Relaxed structures from a DFT study of these cases:
- HfCl4 adsorbed on a full inhibitor layer of ethanethiol (bound by EtSH → C2H5S* + ½ H2; 6.1 per nm²) on bare Cu(111)
- the reaction HfCl4 → HfCl3* + Cl* at a full inhibitor layer of ethanethiol (bound by EtSH → C2H5S* + ½ H2; 6.1 per nm²) on bare Cu(111)
- the reaction [C2H5S]* + HfCl4 → Cl* + [C2H5S]HfCl3 at a full inhibitor layer of ethanethiol (bound by EtSH → C2H5S* + ½ H2; 6.1 per nm²) on bare Cu(111)
- HfCl4 adsorbed on a full inhibitor layer of ethanethiol (bound by EtSH → C2H5S* + ½ H2; 6.1 per nm²), less one molecule per cell, on bare Cu(111)

They can include metastable forms and reference structures, such as a clean host or a free molecule. Learned potentials proposed many of the starting structures, and made any amorphous part.

A slab (C18Cu108H45S9), relaxed in r2SCAN+rVV10 with the first 54 atoms held:
180
Lattice="13.0813 0 0 -6.5407 11.3288 0 0 0 25" pbc="T T F"
Cu 2.907 0 6
Cu 7.267 0 6
Cu 11.628 0 6
Cu 0.727 1.259 6
Cu 5.087 1.259 6
Cu 9.448 1.259 6
Cu -1.454 2.518 6
Cu 2.907 2.518 6
Cu 7.267 2.518 6
Cu 0.727 3.776 6
Cu 5.087 3.776 6
Cu 9.448 3.776 6
Cu -1.454 5.035 6
Cu 2.907 5.035 6
Cu 7.267 5.035 6
Cu -3.634 6.294 6
Cu 0.727 6.294 6
Cu 5.087 6.294 6
Cu -1.454 7.553 6
Cu 2.907 7.553 6
Cu 7.267 7.553 6
Cu -3.634 8.811 6
Cu 0.727 8.811 6
Cu 5.087 8.811 6
Cu -5.814 10.07 6
Cu -1.453 10.07 6
Cu 2.907 10.07 6
Cu 1.454 0 8.056
Cu 5.814 0 8.056
Cu 10.174 0 8.056
Cu -0.727 1.259 8.056
Cu 3.634 1.259 8.056
Cu 7.994 1.259 8.056
Cu 1.454 2.518 8.056
Cu 5.814 2.518 8.056
Cu 10.174 2.518 8.056
Cu -0.727 3.776 8.056
Cu 3.634 3.776 8.056
Cu 7.994 3.776 8.056
Cu -2.907 5.035 8.056
Cu 1.454 5.035 8.056
Cu 5.814 5.035 8.056
Cu -0.727 6.294 8.056
Cu 3.634 6.294 8.056
Cu 7.994 6.294 8.056
Cu -2.907 7.553 8.056
Cu 1.454 7.553 8.056
Cu 5.814 7.553 8.056
Cu -5.087 8.811 8.056
Cu -0.727 8.811 8.056
Cu 3.634 8.811 8.056
Cu -2.907 10.07 8.056
Cu 1.454 10.07 8.056
Cu 5.814 10.07 8.056
Cu 2.153 1.248 10.096
Cu 6.533 1.25 10.114
Cu 10.883 1.228 10.099
Cu 0.004 2.51 10.097
Cu 4.354 2.519 10.125
Cu 8.715 2.531 10.108
Cu 6.533 3.744 10.128
Cu 2.169 3.759 10.09
Cu 10.892 3.756 10.075
Cu -0.015 5.034 10.112
Cu 4.331 5.015 10.106
Cu 8.704 5.024 10.139
Cu -2.192 6.297 10.103
Cu 2.175 6.293 10.09
Cu 6.554 6.283 10.104
Cu 0.001 7.539 10.086
Cu 4.363 7.536 10.093
Cu 8.73 7.533 10.119
Cu -2.191 8.808 10.126
Cu 2.173 8.799 10.137
Cu 6.532 8.794 10.124
Cu -4.352 10.075 10.104
Cu 0.005 10.077 10.095
Cu 4.37 10.065 10.123
Cu -2.173 11.314 10.097
Cu 2.186 11.298 10.091
Cu 6.53 11.314 10.103
Cu 2.93 0.027 12.139
Cu 5.14 1.251 12.138
Cu 9.449 1.255 12.107
Cu 2.825 2.545 12.124
Cu 11.616 2.494 12.087
Cu 0.672 3.728 12.145
Cu -1.47 5 12.111
Cu 2.871 5.023 12.145
Cu 0.72 6.337 12.138
Cu 5.08 6.258 12.091
Cu -1.442 7.484 12.137
Cu 2.918 7.483 12.142
Cu 0.72 8.803 12.138
Cu -5.811 10.106 12.099
Cu -1.427 10.12 12.143
Cu 0.783 11.283 12.145
Cu 11.597 0.015 12.221
Cu 0.72 1.262 12.164
Cu 7.305 2.512 12.187
Cu 9.502 3.72 12.186
Cu 5.023 3.788 12.192
Cu 7.275 5.01 12.172
Cu -3.616 6.309 12.195
Cu 7.252 7.486 12.16
Cu -3.605 8.831 12.158
Cu 5.106 8.787 12.168
Cu 2.917 10.105 12.167
S 3.704 1.429 13.889
S 1.319 5.038 13.914
S 8.014 8.718 13.895
S -0.957 8.793 13.924
S 3.597 8.828 13.918
S 7.403 1.149 14.03
S -0.265 0.593 14.069
S 6.178 4.4 14.053
S 9.669 5.027 14.054
H 4.907 6.354 14.722
H 11.418 2.427 14.829
H 9.58 0.509 14.907
H 9.338 2.274 14.89
H -1.142 4.679 14.864
H 6.644 6.599 14.884
H 0.062 2.77 15.009
H 0.982 9.668 15.036
H 2.203 0.044 15.15
C 8.874 1.316 15.131
H 3.258 4.259 15.118
C 5.833 5.895 15.072
H -1.672 6.345 15.064
H 0.929 7.897 15.116
H -2.691 10.693 15.085
C -0.708 2.011 15.159
C -1.976 5.302 15.183
C 0.342 8.809 15.242
C 3.266 0.271 15.258
C 2.528 5.048 15.313
H 3.025 6.018 15.264
H 5.081 10.076 15.319
H 8.866 7.067 15.392
C -4.226 8.157 15.448
H 5.375 8.346 15.447
H -3.197 8.514 15.383
C 4.597 9.107 15.448
C 5.761 5.505 16.536
C 3.595 0.917 16.589
H 4.655 1.173 16.647
C 8.402 1.289 16.574
C -0.759 1.54 16.6
C 1.805 4.863 16.633
C -2.393 4.985 16.607
C -0.305 8.899 16.61
H 11.55 0.781 16.742
H 3.018 1.833 16.735
H 1.285 3.904 16.672
H 10.33 3.957 16.693
H 5.012 4.728 16.703
C -4.937 8.668 16.684
C 3.73 9.044 16.687
H -5.04 9.754 16.667
H -0.887 9.818 16.709
H 2.96 9.818 16.671
H 7.891 0.352 16.807
H 7.704 2.108 16.76
H 1.067 5.654 16.788
H -0.969 8.051 16.793
H 3.233 8.076 16.784
H 7.147 8.237 16.78
H 0.198 1.104 16.897
H 6.725 5.12 16.877
H -3.197 5.645 16.942
H 5.498 6.372 17.152
H 9.25 1.397 17.257
H -0.975 2.377 17.27
H -1.543 5.11 17.286
H 3.358 0.23 17.408
H 0.467 8.901 17.386
H 2.52 4.896 17.46
H -4.365 8.391 17.576
H 4.348 9.2 17.578

A slab (C18Cl4Cu108H45HfS9), relaxed in r2SCAN+rVV10 with the first 54 atoms held:
185
Lattice="13.0813 0 0 -6.5407 11.3288 0 0 0 30" pbc="T T F"
Cu 2.907 0 6
Cu 7.267 0 6
Cu 11.628 0 6
Cu 0.727 1.259 6
Cu 5.087 1.259 6
Cu 9.448 1.259 6
Cu -1.454 2.518 6
Cu 2.907 2.518 6
Cu 7.267 2.518 6
Cu 0.727 3.776 6
Cu 5.087 3.776 6
Cu 9.448 3.776 6
Cu -1.454 5.035 6
Cu 2.907 5.035 6
Cu 7.267 5.035 6
Cu -3.634 6.294 6
Cu 0.727 6.294 6
Cu 5.087 6.294 6
Cu -1.454 7.553 6
Cu 2.907 7.553 6
Cu 7.267 7.553 6
Cu -3.634 8.811 6
Cu 0.727 8.811 6
Cu 5.087 8.811 6
Cu -5.814 10.07 6
Cu -1.453 10.07 6
Cu 2.907 10.07 6
Cu 1.454 0 8.056
Cu 5.814 0 8.056
Cu 10.174 0 8.056
Cu -0.727 1.259 8.056
Cu 3.634 1.259 8.056
Cu 7.994 1.259 8.056
Cu 1.454 2.518 8.056
Cu 5.814 2.518 8.056
Cu 10.174 2.518 8.056
Cu -0.727 3.776 8.056
Cu 3.634 3.776 8.056
Cu 7.994 3.776 8.056
Cu -2.907 5.035 8.056
Cu 1.454 5.035 8.056
Cu 5.814 5.035 8.056
Cu -0.727 6.294 8.056
Cu 3.634 6.294 8.056
Cu 7.994 6.294 8.056
Cu -2.907 7.553 8.056
Cu 1.454 7.553 8.056
Cu 5.814 7.553 8.056
Cu -5.087 8.811 8.056
Cu -0.727 8.811 8.056
Cu 3.634 8.811 8.056
Cu -2.907 10.07 8.056
Cu 1.454 10.07 8.056
Cu 5.814 10.07 8.056
Cu 2.183 1.241 10.088
Cu 10.913 1.227 10.092
Cu 6.521 1.255 10.111
Cu -0.008 2.511 10.105
Cu 4.372 2.512 10.12
Cu 8.71 2.525 10.137
Cu 10.866 3.749 10.096
Cu 2.168 3.754 10.077
Cu 0 5.032 10.084
Cu 4.33 4.997 10.103
Cu -2.217 6.302 10.129
Cu 2.176 6.298 10.093
Cu 6.541 6.255 10.086
Cu 0 7.536 10.109
Cu 4.35 7.55 10.076
Cu 8.714 7.514 10.101
Cu -2.175 8.805 10.101
Cu 2.168 8.801 10.136
Cu 6.521 8.788 10.129
Cu -4.361 10.054 10.097
Cu 0.004 10.052 10.075
Cu 4.371 10.072 10.124
Cu -2.175 11.323 10.105
Cu 2.199 11.322 10.098
Cu 6.543 11.291 10.104
Cu 6.538 3.738 10.157
Cu 8.695 5.011 10.182
Cu -1.443 5.019 12.036
Cu 5.034 6.272 12.039
Cu 0.777 1.248 12.091
Cu 9.454 1.237 12.099
Cu -1.436 2.53 12.105
Cu 2.901 2.571 12.087
Cu 0.711 3.716 12.133
Cu 2.868 5.04 12.143
Cu 0.744 6.319 12.142
Cu 7.19 7.438 12.106
Cu -3.539 8.755 12.093
Cu -1.415 10.11 12.109
Cu -3.622 11.229 12.135
Cu 0.745 11.307 12.053
Cu 5.124 1.266 12.209
Cu 7.281 2.434 12.226
Cu 5.041 3.796 12.216
Cu 7.185 4.98 12.233
Cu -1.446 7.463 12.171
Cu 2.917 7.508 12.153
Cu 0.735 8.814 12.19
Cu 5.045 8.795 12.185
Cu 7.281 10.023 12.161
Cu 2.907 10.125 12.159
Cu 5.135 11.327 12.213
Cu 9.419 3.798 12.285
Cu 9.408 6.256 12.275
S 3.554 1.207 13.832
S -4.932 8.581 13.785
S 1.284 4.901 13.942
S -0.782 8.697 13.946
S 0.128 0.348 14.003
Cl 10.424 2.012 13.998
S 3.428 8.933 13.985
H -1.433 4.605 14.23
S 6.026 4.723 14.277
S 9.3 5.065 14.344
H 5.207 6.97 14.258
H 1.092 10.82 14.398
S 7.127 1.83 14.465
H -1.776 6.264 14.721
H -0.321 2.587 14.837
C -2.03 5.222 14.912
H 2.885 3.421 14.951
H 3.426 5.087 14.992
C 5.719 6.385 15.028
C 7.821 0.265 15.148
H 6.714 6.809 15.138
H 4.899 10.478 15.05
H 8.899 0.405 15.214
C 0.19 1.719 15.243
C 2.577 4.441 15.185
H 0.426 7.026 15.167
H 1.252 1.953 15.316
H 5.398 8.827 15.345
H -2.007 10.938 15.254
C 0.12 8.039 15.433
H -3.312 9.224 15.398
C 4.542 9.498 15.358
C 4.189 0.624 15.457
C -4.169 8.556 15.471
H 1.019 8.648 15.529
H -3.816 7.531 15.609
H 5.047 1.259 15.663
Hf 7.652 3.757 16.117
H 3.896 6.673 16.161
H 2.268 0.14 16.328
C -1.725 4.821 16.336
C 4.935 6.399 16.333
H -5.645 9.902 16.284
H -0.359 10.898 16.375
H 11.62 1.084 16.485
H -1.808 3.747 16.469
C -5.147 8.97 16.548
C 0.675 11.203 16.482
C 3.176 0.685 16.573
C -0.395 1.291 16.572
C 2.063 4.576 16.601
H -0.698 5.12 16.557
H -1.636 7.456 16.564
C -0.745 8.071 16.675
H 7.18 8.204 16.714
C 3.873 9.559 16.714
H 2.918 1.716 16.819
H 1.225 3.901 16.784
H 1.734 5.596 16.816
H 3.258 10.452 16.809
H 4.963 5.447 16.854
H 3.257 8.684 16.924
H -1.064 9.082 16.928
H 1.226 10.356 16.892
H 0.101 0.406 16.973
H 5.366 7.137 17.009
H -2.385 5.304 17.057
H 7.262 0.68 17.21
Cl 9.231 2.393 17.219
H -0.275 2.095 17.305
H 2.864 4.324 17.301
H 3.617 0.239 17.47
Cl 5.782 3.108 17.463
Cl 8.011 5.696 17.48
H -0.175 7.681 17.524
H -4.611 9.107 17.491
H 4.646 9.612 17.486

A slab (C16ClCu108H40S8), relaxed in r2SCAN+rVV10 with the first 54 atoms held:
173
Lattice="13.0813 0 0 -6.5407 11.3288 0 0 0 30" pbc="T T F"
Cu 2.907 0 6
Cu 7.267 0 6
Cu 11.628 0 6
Cu 0.727 1.259 6
Cu 5.087 1.259 6
Cu 9.448 1.259 6
Cu -1.454 2.518 6
Cu 2.907 2.518 6
Cu 7.267 2.518 6
Cu 0.727 3.776 6
Cu 5.087 3.776 6
Cu 9.448 3.776 6
Cu -1.454 5.035 6
Cu 2.907 5.035 6
Cu 7.267 5.035 6
Cu -3.634 6.294 6
Cu 0.727 6.294 6
Cu 5.087 6.294 6
Cu -1.454 7.553 6
Cu 2.907 7.553 6
Cu 7.267 7.553 6
Cu -3.634 8.811 6
Cu 0.727 8.811 6
Cu 5.087 8.811 6
Cu -5.814 10.07 6
Cu -1.453 10.07 6
Cu 2.907 10.07 6
Cu 1.454 0 8.056
Cu 5.814 0 8.056
Cu 10.174 0 8.056
Cu -0.727 1.259 8.056
Cu 3.634 1.259 8.056
Cu 7.994 1.259 8.056
Cu 1.454 2.518 8.056
Cu 5.814 2.518 8.056
Cu 10.174 2.518 8.056
Cu -0.727 3.776 8.056
Cu 3.634 3.776 8.056
Cu 7.994 3.776 8.056
Cu -2.907 5.035 8.056
Cu 1.454 5.035 8.056
Cu 5.814 5.035 8.056
Cu -0.727 6.294 8.056
Cu 3.634 6.294 8.056
Cu 7.994 6.294 8.056
Cu -2.907 7.553 8.056
Cu 1.454 7.553 8.056
Cu 5.814 7.553 8.056
Cu -5.087 8.811 8.056
Cu -0.727 8.811 8.056
Cu 3.634 8.811 8.056
Cu -2.907 10.07 8.056
Cu 1.454 10.07 8.056
Cu 5.814 10.07 8.056
Cu 2.167 1.247 10.133
Cu 6.535 1.25 10.105
Cu 10.887 1.256 10.104
Cu 0.004 2.524 10.122
Cu 4.358 2.53 10.108
Cu 8.719 2.524 10.101
Cu 2.166 3.738 10.118
Cu 6.534 3.754 10.119
Cu 10.9 3.757 10.114
Cu -0.016 5.019 10.123
Cu 4.344 5.011 10.089
Cu 8.7 5.028 10.115
Cu -2.181 6.298 10.116
Cu 2.17 6.291 10.081
Cu 6.543 6.282 10.084
Cu -0.005 7.519 10.094
Cu 4.363 7.54 10.079
Cu 8.724 7.54 10.104
Cu -2.198 8.801 10.123
Cu 2.175 8.804 10.116
Cu 6.529 8.813 10.12
Cu -4.358 10.076 10.123
Cu -0.009 10.063 10.078
Cu 4.352 10.057 10.093
Cu -6.536 11.322 10.112
Cu -2.185 11.301 10.111
Cu 2.189 11.309 10.098
Cu 5.093 1.271 12.1
Cu 9.456 1.266 12.136
Cu 9.437 3.767 12.138
Cu -1.447 5.034 12.136
Cu 2.908 5.032 12.089
Cu -3.645 6.314 12.144
Cu 5.067 6.276 12.08
Cu 2.914 7.494 12.124
Cu 7.229 7.485 12.105
Cu 0.731 8.791 12.093
Cu 0.71 11.259 12.107
Cu 5.048 11.28 12.088
Cu 0.747 1.28 12.171
Cu -1.463 2.535 12.159
Cu 7.256 2.542 12.152
Cu 2.939 2.556 12.188
Cu 0.751 3.775 12.212
Cu 5.056 3.805 12.223
Cu 7.264 5.046 12.164
Cu 0.758 6.321 12.162
Cu -1.424 7.524 12.165
Cu -3.622 8.806 12.153
Cu 5.086 8.782 12.161
Cu -5.835 10.128 12.164
Cu -1.427 10.095 12.171
Cu 2.889 10.098 12.182
Cu -3.599 11.314 12.189
S 7.986 1.228 13.873
S -0.728 1.316 13.911
S 7.96 8.837 13.856
S 3.631 8.863 13.945
S 3.063 1.283 14.045
Cl 10.15 5.011 14.042
S -1.286 8.816 14.016
S 6.253 4.411 14.076
S 0.765 5.127 14.051
H 5.235 2.012 14.845
H 2.809 6.125 14.832
H 4.86 6.287 14.753
H 2.916 4.35 14.867
H 6.585 6.621 14.937
H 0.807 7.962 14.861
H 0.79 9.736 14.851
H 5.032 0.254 14.982
C 4.548 1.22 15.147
C 2.282 5.209 15.106
C 5.807 5.875 15.107
C 0.211 8.845 15.102
H 5.14 10.301 15.14
H 9.47 2.579 15.186
H 0.788 2.505 15.32
H -3.562 9.981 15.261
H 9.8 0.847 15.384
C 9.014 1.604 15.365
H 5.503 8.594 15.431
C 4.701 9.332 15.384
C -0.255 2.219 15.461
H -0.868 3.121 15.488
C -4.443 9.381 15.488
H -3.399 7.533 15.861
H -5.212 10.023 15.922
C -4.118 8.186 16.358
H 7.374 2.357 16.542
H 0.189 0.459 16.632
C 4.103 1.397 16.586
C 8.149 1.591 16.607
C 1.874 5.231 16.568
C 5.734 5.464 16.564
H 8.069 7.603 16.588
C -0.226 8.843 16.554
H 3.059 10.086 16.576
H 7.662 0.621 16.741
C -0.44 1.349 16.685
H 3.609 2.362 16.727
H 5.003 4.666 16.712
C 3.875 9.364 16.653
H 11.604 1.03 16.803
H 1.337 4.322 16.844
H 1.222 6.082 16.776
H -0.802 7.946 16.788
H -0.847 9.714 16.78
H 3.402 0.614 16.885
H 6.704 5.1 16.912
H 3.436 8.384 16.861
H 2.758 5.314 17.207
H 5.443 6.316 17.188
H 0.651 8.87 17.208
H 4.969 1.358 17.254
H -3.681 8.526 17.302
H 8.76 1.793 17.492
H 4.501 9.646 17.504
H -0.157 1.91 17.58

A molecule (C2Cl3H5HfS), relaxed in r2SCAN+rVV10:
12
C2Cl3H5HfS
C 1.151 0.241 1.51
C 0.37 0.834 0.356
S -1.45 0.56 0.547
H 2.216 0.45 1.386
H 0.823 0.67 2.457
H 1.015 -0.839 1.557
H 0.502 1.913 0.269
H 0.738 0.418 -0.596
Hf -1.352 -0.752 -1.417
Cl -0.679 0.564 -3.207
Cl 0.144 -2.496 -1.091
Cl -3.479 -1.562 -1.769

A slab (C16Cl4Cu108H40HfS8), relaxed in r2SCAN+rVV10 with the first 54 atoms held:
177
Lattice="13.0813 0 0 -6.5407 11.3288 0 0 0 25" pbc="T T F"
Cu 2.907 0 6
Cu 7.267 0 6
Cu 11.628 0 6
Cu 0.727 1.259 6
Cu 5.087 1.259 6
Cu 9.448 1.259 6
Cu -1.454 2.518 6
Cu 2.907 2.518 6
Cu 7.267 2.518 6
Cu 0.727 3.776 6
Cu 5.087 3.776 6
Cu 9.448 3.776 6
Cu -1.454 5.035 6
Cu 2.907 5.035 6
Cu 7.267 5.035 6
Cu -3.634 6.294 6
Cu 0.727 6.294 6
Cu 5.087 6.294 6
Cu -1.454 7.553 6
Cu 2.907 7.553 6
Cu 7.267 7.553 6
Cu -3.634 8.811 6
Cu 0.727 8.811 6
Cu 5.087 8.811 6
Cu -5.814 10.07 6
Cu -1.453 10.07 6
Cu 2.907 10.07 6
Cu 1.454 0 8.056
Cu 5.814 0 8.056
Cu 10.174 0 8.056
Cu -0.727 1.259 8.056
Cu 3.634 1.259 8.056
Cu 7.994 1.259 8.056
Cu 1.454 2.518 8.056
Cu 5.814 2.518 8.056
Cu 10.174 2.518 8.056
Cu -0.727 3.776 8.056
Cu 3.634 3.776 8.056
Cu 7.994 3.776 8.056
Cu -2.907 5.035 8.056
Cu 1.454 5.035 8.056
Cu 5.814 5.035 8.056
Cu -0.727 6.294 8.056
Cu 3.634 6.294 8.056
Cu 7.994 6.294 8.056
Cu -2.907 7.553 8.056
Cu 1.454 7.553 8.056
Cu 5.814 7.553 8.056
Cu -5.087 8.811 8.056
Cu -0.727 8.811 8.056
Cu 3.634 8.811 8.056
Cu -2.907 10.07 8.056
Cu 1.454 10.07 8.056
Cu 5.814 10.07 8.056
Cu 6.522 1.23 10.112
Cu 2.183 1.253 10.108
Cu 10.922 1.259 10.097
Cu 4.363 2.514 10.093
Cu 8.723 2.523 10.072
Cu 10.895 3.749 10.124
Cu 2.155 3.753 10.114
Cu 6.533 3.765 10.074
Cu -0.002 5.032 10.096
Cu 4.374 5.023 10.101
Cu -2.192 6.287 10.072
Cu 2.168 6.3 10.113
Cu 6.54 6.296 10.103
Cu 0.008 7.526 10.135
Cu 4.365 7.527 10.102
Cu 8.711 7.53 10.072
Cu -2.207 8.797 10.106
Cu 2.177 8.801 10.12
Cu -4.387 10.076 10.124
Cu -0.01 10.061 10.082
Cu 4.354 10.052 10.068
Cu -6.528 11.309 10.119
Cu -2.184 11.302 10.1
Cu 2.178 11.303 10.087
Cu -0.023 2.533 10.154
Cu 8.709 5.004 10.159
Cu 6.54 8.823 10.175
Cu 9.438 1.267 12.047
Cu 5.116 1.237 12.141
Cu 0.787 1.332 12.118
Cu 7.286 2.493 12.07
Cu 2.921 2.609 12.146
Cu 5.132 3.722 12.146
Cu -1.474 5.037 12.054
Cu 2.945 5.045 12.052
Cu 9.426 6.267 12.117
Cu -1.462 7.522 12.107
Cu 7.273 7.528 12.142
Cu -3.663 8.794 12.104
Cu 0.716 8.806 12.145
Cu 5.066 8.811 12.144
Cu -1.489 9.993 12.139
Cu 2.899 10.132 12.146
Cu -3.605 11.29 12.135
Cu 5.025 11.301 12.071
Cu 7.319 0.029 12.152
Cu 9.418 3.744 12.24
Cu 0.71 3.816 12.21
Cu 7.26 5.007 12.171
Cu 0.735 6.29 12.24
Cu 5.104 6.326 12.176
Cu 2.894 7.488 12.169
Cu 11.609 2.512 12.294
Cu -5.844 10.164 12.388
S -0.245 0.533 13.896
S 3.632 1.365 13.889
S 3.533 8.775 13.906
S -0.076 10.139 13.894
S 5.717 5.076 13.977
S -4.893 8.761 14.005
S 0.612 4.963 14.235
S 10.438 3.189 14.255
H 2.953 4.48 14.308
Cl -2.33 6.397 14.315
H 7.682 2.098 14.501
H 9.908 0.871 14.599
H -2.62 8.763 14.828
H 7.381 6.448 15.042
H 1.15 8.369 14.998
H 5.633 9.013 15.048
C 2.19 4.555 15.09
H 7.849 4.744 15.083
H 1.659 0.008 15.223
H 5.589 0.985 15.202
C 9.703 1.772 15.184
H 5.121 2.7 15.196
H 4.955 7.388 15.213
C -3.541 9.181 15.224
H -3.433 10.264 15.201
C 4.757 1.678 15.329
C 7.026 5.438 15.252
C 4.728 8.453 15.281
C 0.299 8.985 15.291
C 8.227 1.958 15.443
H -0.578 8.347 15.377
C 0.75 0.547 15.453
H 2.055 3.56 15.511
H 0.994 1.596 15.598
H 2.673 6.561 15.656
H 7.823 1.064 15.92
Hf -1.429 4.799 16.021
H 10.271 1.71 16.116
H 8.04 2.813 16.091
C 2.575 5.581 16.125
H 6.4 10.227 16.516
H 1.476 10.356 16.466
H 3.54 5.306 16.556
C 6.443 5.317 16.644
H -3.924 7.547 16.586
C -3.861 8.637 16.597
C 4.132 8.841 16.617
C 0.568 9.759 16.561
C -6.522 11.296 16.637
C 4.061 1.482 16.66
H 3.909 9.908 16.654
H 3.702 0.458 16.781
H 12.137 0.452 16.795
H 3.212 2.157 16.784
H 6.082 4.305 16.844
H 5.612 6.009 16.788
H 3.213 8.292 16.825
H -0.264 10.423 16.81
H 1.841 5.646 16.928
H -4.801 9.036 16.981
Cl -0.134 3.204 17.177
Cl 9.714 4.49 17.348
Cl -0.718 6.631 17.344
H -3.061 8.909 17.292
H 7.213 5.551 17.382
H 4.846 8.619 17.416
H 0.703 9.062 17.39
H 0.618 0.126 17.538
H 4.77 1.683 17.469

A slab (C16Cl4Cu108H40HfS8), relaxed in r2SCAN+rVV10 with the first 54 atoms held:
177
Lattice="13.0813 0 0 -6.5407 11.3288 0 0 0 25" pbc="T T F"
Cu 2.907 0 6
Cu 7.267 0 6
Cu 11.628 0 6
Cu 0.727 1.259 6
Cu 5.087 1.259 6
Cu 9.448 1.259 6
Cu -1.454 2.518 6
Cu 2.907 2.518 6
Cu 7.267 2.518 6
Cu 0.727 3.776 6
Cu 5.087 3.776 6
Cu 9.448 3.776 6
Cu -1.454 5.035 6
Cu 2.907 5.035 6
Cu 7.267 5.035 6
Cu -3.634 6.294 6
Cu 0.727 6.294 6
Cu 5.087 6.294 6
Cu -1.454 7.553 6
Cu 2.907 7.553 6
Cu 7.267 7.553 6
Cu -3.634 8.811 6
Cu 0.727 8.811 6
Cu 5.087 8.811 6
Cu -5.814 10.07 6
Cu -1.453 10.07 6
Cu 2.907 10.07 6
Cu 1.454 0 8.056
Cu 5.814 0 8.056
Cu 10.174 0 8.056
Cu -0.727 1.259 8.056
Cu 3.634 1.259 8.056
Cu 7.994 1.259 8.056
Cu 1.454 2.518 8.056
Cu 5.814 2.518 8.056
Cu 10.174 2.518 8.056
Cu -0.727 3.776 8.056
Cu 3.634 3.776 8.056
Cu 7.994 3.776 8.056
Cu -2.907 5.035 8.056
Cu 1.454 5.035 8.056
Cu 5.814 5.035 8.056
Cu -0.727 6.294 8.056
Cu 3.634 6.294 8.056
Cu 7.994 6.294 8.056
Cu -2.907 7.553 8.056
Cu 1.454 7.553 8.056
Cu 5.814 7.553 8.056
Cu -5.087 8.811 8.056
Cu -0.727 8.811 8.056
Cu 3.634 8.811 8.056
Cu -2.907 10.07 8.056
Cu 1.454 10.07 8.056
Cu 5.814 10.07 8.056
Cu 2.195 1.25 10.093
Cu 6.529 1.231 10.111
Cu 10.915 1.27 10.092
Cu -0.026 2.542 10.146
Cu 4.368 2.51 10.087
Cu 8.725 2.53 10.079
Cu 2.16 3.744 10.121
Cu 10.896 3.744 10.13
Cu 6.536 3.764 10.073
Cu 0.005 5.025 10.097
Cu 4.371 5.018 10.096
Cu -2.188 6.287 10.083
Cu 2.162 6.296 10.117
Cu 6.536 6.286 10.094
Cu 4.358 7.523 10.101
Cu 8.707 7.529 10.071
Cu -2.205 8.788 10.115
Cu 2.169 8.798 10.121
Cu -4.388 10.071 10.124
Cu -0.007 10.06 10.086
Cu 4.347 10.051 10.067
Cu -2.181 11.295 10.095
Cu 2.18 11.301 10.093
Cu 6.545 11.307 10.114
Cu 8.713 5.005 10.161
Cu -0.002 7.523 10.151
Cu 6.529 8.82 10.165
Cu -1.458 5.025 12.048
Cu 5.118 1.235 12.127
Cu 0.827 1.343 12.068
Cu 9.429 1.286 12.053
Cu 7.296 2.506 12.079
Cu 5.136 3.72 12.133
Cu 2.949 5.042 12.053
Cu 9.434 6.273 12.122
Cu 7.248 7.514 12.113
Cu -3.664 8.792 12.11
Cu 5.036 8.813 12.138
Cu -1.498 9.991 12.133
Cu -3.602 11.287 12.132
Cu 4.975 11.311 12.052
Cu 7.321 0.043 12.162
Cu 2.952 2.606 12.164
Cu 0.756 3.812 12.233
Cu 7.278 5.008 12.174
Cu 0.715 6.276 12.248
Cu 5.094 6.322 12.162
Cu -1.476 7.507 12.161
Cu 2.88 7.486 12.17
Cu 0.708 8.799 12.152
Cu 2.881 10.126 12.159
Cu 9.449 3.762 12.26
Cu -1.435 2.509 12.354
Cu -5.866 10.168 12.359
S -0.271 0.587 13.793
S 3.636 1.337 13.9
S 5.763 5.076 13.95
S -4.973 8.761 13.936
S 3.483 8.763 13.937
S -0.085 10.144 13.873
S 10.52 3.381 14.297
S 0.629 4.947 14.265
H 2.996 5.254 14.363
Cl -2.238 6.752 14.439
H 9.816 1.105 14.535
H 7.729 2.511 14.805
H 5.796 1.185 14.947
H 5.163 7.462 15.019
H 0.963 8.313 15.048
H 5.577 9.181 15.033
H -2.896 9.38 14.985
C 2.226 5.233 15.14
H 7.247 6.541 15.142
C 9.772 1.963 15.215
H 7.848 4.886 15.166
C 4.781 8.462 15.223
H 1.534 0.965 15.273
C 4.858 1.641 15.264
H 4.983 2.725 15.294
C 6.961 5.501 15.306
C -3.934 9.459 15.31
C 0.455 1.028 15.42
C 0.291 9.112 15.36
H -4.192 10.514 15.354
H 0.196 2.073 15.564
H 2.158 6.234 15.569
H -0.663 8.671 15.644
C 8.36 2.256 15.663
H 2.51 3.188 15.715
H 7.936 1.369 16.139
H 10.437 1.772 16.058
Hf -1.4 5.037 16.074
H 1.814 10.424 16.127
C 2.525 4.176 16.175
H 6.715 10.429 16.346
H 8.336 3.077 16.379
C -0.045 0.149 16.54
H -3.886 7.69 16.543
C 0.883 9.962 16.459
H -2.215 11.305 16.535
C 4.382 1.065 16.58
H 3.522 4.347 16.59
C 4.216 8.587 16.621
C -4.185 8.733 16.609
H 11.96 0.254 16.682
C 6.302 5.286 16.651
H 5.365 5.841 16.724
H 6.085 4.23 16.825
H 3.391 7.892 16.788
H 3.855 9.596 16.818
H 0.193 10.749 16.766
H 3.402 1.45 16.866
H 7.843 8.765 16.896
H 1.805 4.195 16.992
Cl 9.69 5.311 17.327
Cl -0.056 6.562 17.293
H 1.096 9.336 17.328
H 5.089 1.334 17.372
H 6.967 5.629 17.446
H 5.001 8.363 17.35
H -3.605 9.199 17.411
H 0.442 0.436 17.475
Cl -0.801 3.21 17.463
